Relaxed surfaces of Cu5Sn (C2/m)

Miller indices refer to the conventional cell with roughly a = 8.4 Å, b = 3.8 Å, c = 5.4 Å, beta = 107.6°. A slab's termination, or an adsorbate's site, needn't be the most stable one. Unless it was free, the lattice is the bulk crystal's, which may come from another functional.

A (11-2) slab (25 Cu and 5 Sn atoms), relaxed in r2SCAN:
30
Lattice="4.5541 0 0 -0.0224 7.9697 0 0 0 23.1382" pbc="T T F"
Sn 2.241 3.932 6.895
Cu 4.515 0.008 7.335
Cu 2.257 1.251 7.345
Cu 4.513 2.547 7.338
Cu 4.487 5.28 7.267
Cu 2.291 6.652 7.292
Cu 2.972 0.001 9.378
Cu 0.759 1.345 9.369
Cu 3.001 2.648 9.377
Cu 0.746 3.872 9.389
Cu 2.994 5.149 9.439
Sn 0.696 6.566 9.438
Cu 1.481 2.658 11.472
Cu 3.823 3.988 11.506
Sn 3.774 1.266 11.569
Cu 1.486 5.251 11.569
Cu 3.703 6.513 11.633
Cu 1.491 7.844 11.666
Sn 2.276 3.936 13.7
Cu 4.532 5.352 13.699
Cu 2.226 6.629 13.75
Cu 2.235 1.187 13.77
Cu 0.023 2.531 13.76
Cu 4.525 7.853 13.761
Cu 0.738 1.281 15.794
Cu 3.033 2.524 15.803
Cu 0.681 3.85 15.846
Cu 3.013 7.954 15.801
Cu 3.039 5.222 15.871
Sn 0.731 6.57 16.243

A (310) slab (25 Cu and 5 Sn atoms), relaxed in r2SCAN:
30
Lattice="5.3453 0 0 1.2852 6.858 0 0 0 22.9524" pbc="T T F"
Sn 3.94 0.783 6.835
Cu 2.521 3.085 7.249
Cu 5.357 3.058 7.248
Cu 1.263 0.776 7.276
Cu 1.259 5.301 7.28
Cu 3.871 5.377 7.255
Cu 2.603 1.488 9.294
Cu 5.343 1.483 9.344
Cu 2.523 6.13 9.308
Cu 5.35 6.158 9.301
Cu 1.275 3.821 9.355
Sn 3.962 3.811 9.357
Cu 1.253 2.294 11.412
Cu 0 0 11.476
Sn 2.673 0 11.476
Cu 4.1 2.269 11.493
Cu 2.531 4.589 11.459
Cu 5.377 4.564 11.541
Cu 4.108 0.728 13.644
Sn 2.668 3.047 13.596
Cu 5.356 3.037 13.597
Cu 1.287 5.375 13.609
Cu 1.28 0.7 13.652
Cu 4.027 5.37 13.659
Cu 2.759 1.481 15.698
Cu 5.372 1.557 15.672
Cu 1.274 3.8 15.705
Cu 4.109 3.773 15.704
Cu 5.367 6.082 15.677
Sn 2.69 6.075 16.118

A (001) slab (30 Cu and 6 Sn atoms), relaxed in r2SCAN:
36
Lattice="4.5541 0 0 -1.4861 6.8173 0 0 0 29.5286" pbc="T T F"
Sn -0.559 6.38 7.262
Cu 1.688 5.39 8.218
Cu 0.168 1.953 8.305
Cu 2.421 1.035 8.914
Cu -0.625 4.297 8.906
Cu 1.657 3.372 9.619
Cu -1.447 6.775 9.747
Cu 3.799 2.392 10.507
Cu 0.77 5.789 10.456
Cu 1.559 1.344 11.28
Cu 3.094 4.751 11.283
Sn 3.791 0.335 12.241
Sn 0.804 3.743 12.201
Cu -0.001 6.126 13.141
Cu 3.046 2.748 13.193
Cu 0.793 1.7 13.983
Cu 2.309 5.103 14.014
Cu 3.037 0.668 14.766
Cu 0.034 4.099 14.763
Cu 2.278 3.066 15.545
Cu -0.724 6.48 15.515
Cu 0.025 2.019 16.335
Cu 1.587 5.458 16.388
Sn 2.267 1.024 17.328
Sn -0.72 4.431 17.287
Cu 4.532 0.016 18.246
Cu 1.512 3.422 18.248
Cu 3.827 2.375 19.022
Cu 0.815 5.794 19.073
Cu 3.032 4.809 19.782
Cu 1.414 1.394 19.909
Cu 3.696 0.47 20.623
Cu 0.65 3.731 20.615
Cu 2.903 2.813 21.224
Cu -0.103 6.194 21.31
Sn 2.144 5.204 22.267

A (11-1) slab (50 Cu and 10 Sn atoms), relaxed in r2SCAN:
60
Lattice="4.5541 0 0 -1.5309 11.539 0 0 0 29.2949" pbc="T T F"
Cu 4.41 0.273 7.538
Cu 2.193 1.287 7.925
Cu -0.857 6.881 7.983
Sn 2.231 3.895 8.235
Sn -0.852 9.439 8.197
Cu -0.065 2.513 8.327
Cu 1.395 8.062 8.346
Cu 1.369 10.62 9.075
Cu -0.066 4.906 9.187
Cu 0.791 0.418 9.731
Cu 2.194 6.128 9.7
Cu 3.028 1.648 10.205
Cu -0.078 7.358 10.235
Cu 2.238 8.545 10.63
Cu 0.769 2.803 10.659
Cu -0.073 9.736 11.033
Cu 2.992 3.976 11.126
Sn 2.204 11.052 11.626
Sn 0.696 5.279 11.721
Cu 1.456 0.852 12.113
Cu 2.941 6.613 12.124
Cu 3.792 2.081 12.612
Cu 0.728 7.87 12.591
Cu 3.002 9 13.116
Cu 1.491 3.217 13.169
Cu 0.675 10.173 13.619
Cu 3.717 4.369 13.697
Cu 3.003 11.384 14.18
Cu 1.499 5.589 14.255
Sn 2.24 1.147 14.647
Sn -0.802 6.917 14.647
Cu 1.451 8.244 15.04
Cu -0.053 2.45 15.115
Cu -0.767 9.464 15.598
Cu 2.275 3.661 15.676
Cu 1.459 10.616 16.126
Cu -0.052 4.833 16.179
Cu 0.688 0.213 16.683
Cu 2.222 5.963 16.704
Cu 3.025 1.442 17.182
Cu 0.009 7.221 17.171
Sn 2.254 8.555 17.574
Sn 0.746 2.781 17.669
Cu -0.043 9.857 18.169
Cu 3.022 4.097 18.262
Cu 2.18 11.031 18.636
Cu 0.711 5.288 18.665
Cu 1.453 0.646 19.09
Cu 3.028 6.475 19.06
Cu 3.689 1.876 19.564
Cu 0.756 7.706 19.595
Cu 3.016 8.928 20.108
Cu 1.58 3.213 20.22
Cu 1.555 5.771 20.948
Cu 3.015 11.321 20.968
Sn 3.801 4.394 21.098
Sn 0.719 9.938 21.059
Cu -0.747 6.952 21.312
Cu 2.288 1.007 21.37
Cu 0.07 2.021 21.757
